Relaxed structures: P-6m2 WN(0001) on P-3m1 Ag2BaS2(0001)

7 cells of WN(0001) on 3 of Ag2BaS2(0001), with [41-50] along [1-100]; the film is strained by +0.2% and +0.2% in the plane and +0.0% along its normal. The learned potential PET-MAD placed the film on the substrate, for up to three pairs of terminations. DFT then relaxed up to 6 Å on each side of the interface, with the rest of the substrate held and the rest of the film rigid, and the same atoms of each slab alone.

The interface (24 Ag, 12 Ba, 28 N, 24 S and 28 W atoms), relaxed in r2SCAN+rVV10:
116
Lattice="0 7.5389 0 -6.5289 -3.7695 0 0 0 53.76" pbc="T T F"
Ag -6.527 1.256 7.235
Ag -2.175 1.256 7.235
Ag -4.351 5.025 7.235
S -6.527 -1.257 7.707
S -4.351 2.513 7.707
S -2.175 6.282 7.707
Ba -4.35 0 9.636
Ba -6.527 3.77 9.636
Ba -2.174 3.77 9.636
S -6.526 1.255 11.479
S -2.174 1.255 11.479
S -4.35 5.025 11.479
Ag -2.176 -1.256 12.364
Ag -4.353 2.513 12.364
Ag 0 2.513 12.364
Ag -4.353 -2.513 14.143
Ag -2.176 1.256 14.143
Ag 0 5.026 14.143
S -2.176 -1.256 15.012
S -4.353 2.513 15.012
S 0 2.513 15.012
Ba -4.353 0 16.855
Ba 0 0 16.855
Ba -2.176 3.769 16.855
S -4.353 -2.513 18.698
S -2.176 1.256 18.698
S 0 5.026 18.698
Ag -2.176 -1.256 19.566
Ag -4.353 2.513 19.566
Ag 0 2.513 19.566
Ag -4.353 -2.513 21.346
Ag -2.176 1.256 21.346
Ag 0 5.026 21.346
S -2.176 -1.256 22.214
S -4.353 2.513 22.214
S 0 2.513 22.214
Ba -4.353 0 24.058
Ba 0 0 24.058
Ba -2.176 3.769 24.058
S -4.353 -2.513 25.901
S -2.176 1.256 25.901
S 0 5.026 25.901
Ag -2.176 -1.256 26.769
Ag -4.353 2.513 26.769
Ag 0 2.513 26.769
Ag -4.353 -2.513 28.549
Ag -2.176 1.256 28.549
Ag 0 5.026 28.549
S -6.517 -1.264 29.425
S -4.359 2.518 29.425
S -2.185 6.262 29.424
Ba -4.319 0.033 31.276
Ba -0.058 -0.005 31.274
Ba -2.155 3.706 31.281
S -4.357 5.01 32.876
S -6.525 1.244 33.244
S -2.179 1.24 33.18
Ag -6.293 -1.917 34.422
Ag -2.87 -1.159 34.431
Ag -3.941 3.024 34.429
W -0.008 5.007 35.498
W -4.752 -0.837 36.695
W -1.66 -0.538 36.738
W -4.026 1.626 36.714
W -0.922 2.589 36.722
W -5.687 3.805 36.691
W -2.673 4.469 36.685
N -4.369 4.991 38.126
N -6.243 -0.4 38.239
N -3.424 0.124 38.182
N -0.627 0.711 38.185
N -5.301 2.297 38.233
N -2.531 2.842 38.182
N -1.577 5.535 38.237
W -4.683 -0.952 39.529
W -1.891 -0.387 39.547
W -3.742 1.765 39.542
W -0.956 2.291 39.547
W -5.595 3.925 39.528
W -2.835 4.462 39.528
W -0.02 4.993 39.516
N -6.239 -0.407 40.979
N -3.448 0.138 40.974
N -0.631 0.676 40.977
N -5.295 2.302 40.976
N -2.509 2.847 40.975
N -4.372 4.989 40.973
N -1.585 5.534 40.979
W -4.683 -0.933 42.405
W -1.885 -0.394 42.405
W -3.75 1.76 42.405
W -0.952 2.298 42.405
W -5.616 3.914 42.405
W -2.818 4.452 42.405
W -0.02 4.991 42.405
N -6.239 -0.396 43.774
N -3.44 0.143 43.774
N -0.642 0.681 43.774
N -5.306 2.297 43.774
N -2.508 2.835 43.774
N -4.373 4.989 43.774
N -1.575 5.528 43.774
W -4.689 -0.936 45.312
W -1.891 -0.398 45.312
W -3.756 1.756 45.312
W -0.958 2.295 45.312
W -5.622 3.91 45.312
W -2.823 4.448 45.312
W -0.025 4.987 45.312
N -6.244 -0.399 46.439
N -3.446 0.14 46.439
N -0.648 0.678 46.439
N -5.312 2.294 46.439
N -2.513 2.832 46.439
N -4.379 4.986 46.439
N -1.581 5.525 46.439

The strained slab of P-6m2 WN(0001) alone (28 N and 28 W atoms), relaxed in r2SCAN+rVV10:
56
Lattice="0 7.5389 0 -6.5289 -3.7695 0 0 0 23.04" pbc="T T F"
W -4.697 -0.961 6.633
W -1.899 -0.423 6.633
W -3.765 1.732 6.633
W -0.967 2.27 6.633
W -5.63 3.886 6.633
W -2.832 4.424 6.633
W -0.034 4.963 6.633
N -6.253 -0.424 8.051
N -3.455 0.115 8.051
N -0.657 0.654 8.051
N -5.321 2.269 8.051
N -2.523 2.807 8.051
N -4.388 4.962 8.051
N -1.59 5.5 8.051
W -4.695 -0.955 9.46
W -1.897 -0.417 9.46
W -3.762 1.737 9.46
W -0.964 2.276 9.46
W -5.628 3.891 9.46
W -2.829 4.429 9.46
W -0.031 4.968 9.46
N -6.248 -0.421 10.909
N -3.45 0.117 10.908
N -0.652 0.656 10.908
N -5.316 2.271 10.908
N -2.518 2.81 10.908
N -4.383 4.964 10.908
N -1.585 5.502 10.908
W -4.691 -0.953 12.339
W -1.893 -0.415 12.339
W -3.758 1.739 12.339
W -0.96 2.278 12.339
W -5.624 3.893 12.339
W -2.825 4.432 12.339
W -0.027 4.97 12.339
N -6.246 -0.416 13.708
N -3.448 0.122 13.708
N -0.65 0.661 13.708
N -5.314 2.276 13.708
N -2.515 2.815 13.708
N -4.381 4.969 13.708
N -1.583 5.507 13.708
W -4.697 -0.957 15.247
W -1.899 -0.418 15.247
W -3.764 1.736 15.247
W -0.966 2.274 15.247
W -5.629 3.89 15.247
W -2.831 4.428 15.247
W -0.033 4.967 15.247
N -6.252 -0.419 16.374
N -3.454 0.12 16.374
N -0.656 0.658 16.374
N -5.319 2.274 16.374
N -2.521 2.812 16.374
N -4.387 4.966 16.374
N -1.589 5.505 16.374

The interface (24 Ag, 12 Ba, 28 N, 24 S and 28 W atoms), relaxed in r2SCAN+rVV10:
116
Lattice="0 7.5389 0 -6.5289 -3.7695 0 0 0 51.84" pbc="T T F"
Ag -6.527 1.256 6.64
Ag -2.175 1.256 6.64
Ag -4.351 5.025 6.64
S -6.527 -1.257 7.113
S -4.351 2.513 7.113
S -2.175 6.282 7.113
Ba -4.35 0 9.042
Ba -6.527 3.77 9.042
Ba -2.174 3.77 9.042
S -6.526 1.255 10.885
S -2.174 1.255 10.885
S -4.35 5.025 10.885
Ag -2.176 -1.256 11.769
Ag -4.353 2.513 11.769
Ag 0 2.513 11.769
Ag -4.353 -2.513 13.549
Ag -2.176 1.256 13.549
Ag 0 5.026 13.549
S -2.176 -1.256 14.417
S -4.353 2.513 14.417
S 0 2.513 14.417
Ba -4.353 0 16.26
Ba 0 0 16.26
Ba -2.176 3.769 16.26
S -4.353 -2.513 18.104
S -2.176 1.256 18.104
S 0 5.026 18.104
Ag -2.176 -1.256 18.972
Ag -4.353 2.513 18.972
Ag 0 2.513 18.972
Ag -4.353 -2.513 20.752
Ag -2.176 1.256 20.752
Ag 0 5.026 20.752
S -2.176 -1.256 21.62
S -4.353 2.513 21.62
S 0 2.513 21.62
Ba -4.353 0 23.463
Ba 0 0 23.463
Ba -2.176 3.769 23.463
S -4.353 -2.513 25.306
S -2.176 1.256 25.306
S 0 5.026 25.306
Ag -2.176 -1.256 26.175
Ag -4.353 2.513 26.175
Ag 0 2.513 26.175
Ag -4.353 -2.513 27.955
Ag -2.176 1.256 27.955
Ag 0 5.026 27.955
S -2.178 -1.257 28.802
S -4.355 2.513 28.803
S -0.002 2.512 28.803
Ba -4.358 0.003 30.691
Ba -6.527 3.768 30.692
Ba -2.183 3.765 30.691
S -6.528 1.258 32.52
S -2.19 1.256 32.518
S -4.353 5.021 32.52
Ag -0.012 2.507 33.243
Ag -2.177 6.281 33.215
Ag -4.361 2.513 33.415
N -4.943 -1.794 35.502
N -4.005 0.895 35.496
N -1.19 1.435 35.498
N -5.862 3.046 35.493
N -3.07 3.58 35.497
N -0.272 4.11 35.499
N -2.137 6.276 35.465
W -6.169 -2.882 36.648
W -5.245 -0.177 36.644
W -2.446 0.362 36.631
W -1.522 3.041 36.648
W -3.385 5.196 36.633
W -0.575 5.735 36.629
W -4.311 2.507 36.697
N -4.935 -1.799 38.148
N -3.998 0.887 38.147
N -1.202 1.43 38.146
N -5.872 3.043 38.146
N -3.068 3.588 38.147
N -0.273 4.121 38.146
N -2.136 6.277 38.123
W -6.18 -2.88 39.538
W -5.248 -0.187 39.538
W -2.445 0.346 39.531
W -4.315 2.505 39.541
W -1.516 3.043 39.538
W -3.379 5.204 39.532
W -0.59 5.736 39.531
N -4.94 -1.811 40.964
N -4.007 0.881 40.964
N -1.209 1.419 40.964
N -5.872 3.035 40.964
N -3.074 3.573 40.964
N -0.276 4.112 40.964
N -2.142 6.266 40.964
W -6.19 -2.892 42.411
W -5.257 -0.199 42.411
W -2.459 0.339 42.411
W -4.324 2.493 42.411
W -1.526 3.032 42.411
W -3.392 5.186 42.411
W -0.594 5.724 42.411
N -4.946 -1.815 43.785
N -4.013 0.877 43.785
N -1.215 1.416 43.785
N -5.878 3.031 43.785
N -3.08 3.57 43.785
N -0.282 4.108 43.785
N -2.147 6.262 43.785
W -6.191 -2.89 45.211
W -5.259 -0.198 45.211
W -2.461 0.341 45.211
W -4.326 2.495 45.211
W -1.528 3.034 45.211
W -3.393 5.187 45.211
W -0.595 5.726 45.211

The strained slab of P-6m2 WN(0001) alone (28 N and 28 W atoms), relaxed in r2SCAN+rVV10:
56
Lattice="0 7.5389 0 -6.5289 -3.7695 0 0 0 23.04" pbc="T T F"
N -4.942 -1.799 6.668
N -4.009 0.893 6.669
N -1.211 1.431 6.668
N -5.875 3.047 6.669
N -3.077 3.586 6.669
N -0.279 4.124 6.669
N -2.144 6.278 6.668
W -6.185 -2.877 7.789
W -5.253 -0.185 7.789
W -2.455 0.354 7.789
W -4.32 2.508 7.79
W -1.522 3.046 7.79
W -3.387 5.2 7.79
W -0.589 5.738 7.789
N -4.942 -1.8 9.316
N -4.009 0.893 9.316
N -1.211 1.431 9.316
N -5.875 3.047 9.316
N -3.076 3.585 9.316
N -0.278 4.124 9.316
N -2.144 6.278 9.316
W -6.187 -2.877 10.694
W -5.255 -0.184 10.694
W -2.456 0.354 10.694
W -4.322 2.508 10.695
W -1.524 3.046 10.694
W -3.389 5.201 10.694
W -0.591 5.739 10.694
N -4.947 -1.808 12.125
N -4.015 0.885 12.125
N -1.216 1.423 12.125
N -5.88 3.039 12.125
N -3.082 3.577 12.125
N -0.284 4.116 12.125
N -2.149 6.27 12.125
W -6.197 -2.888 13.572
W -5.264 -0.195 13.572
W -2.466 0.343 13.572
W -4.332 2.497 13.572
W -1.534 3.035 13.572
W -3.399 5.189 13.572
W -0.601 5.728 13.572
N -4.953 -1.812 14.946
N -4.02 0.881 14.946
N -1.222 1.419 14.946
N -5.886 3.035 14.946
N -3.088 3.573 14.946
N -0.289 4.112 14.946
N -2.155 6.266 14.946
W -6.199 -2.886 16.372
W -5.266 -0.194 16.372
W -2.468 0.345 16.372
W -4.333 2.499 16.372
W -1.535 3.037 16.372
W -3.401 5.191 16.372
W -0.603 5.729 16.372
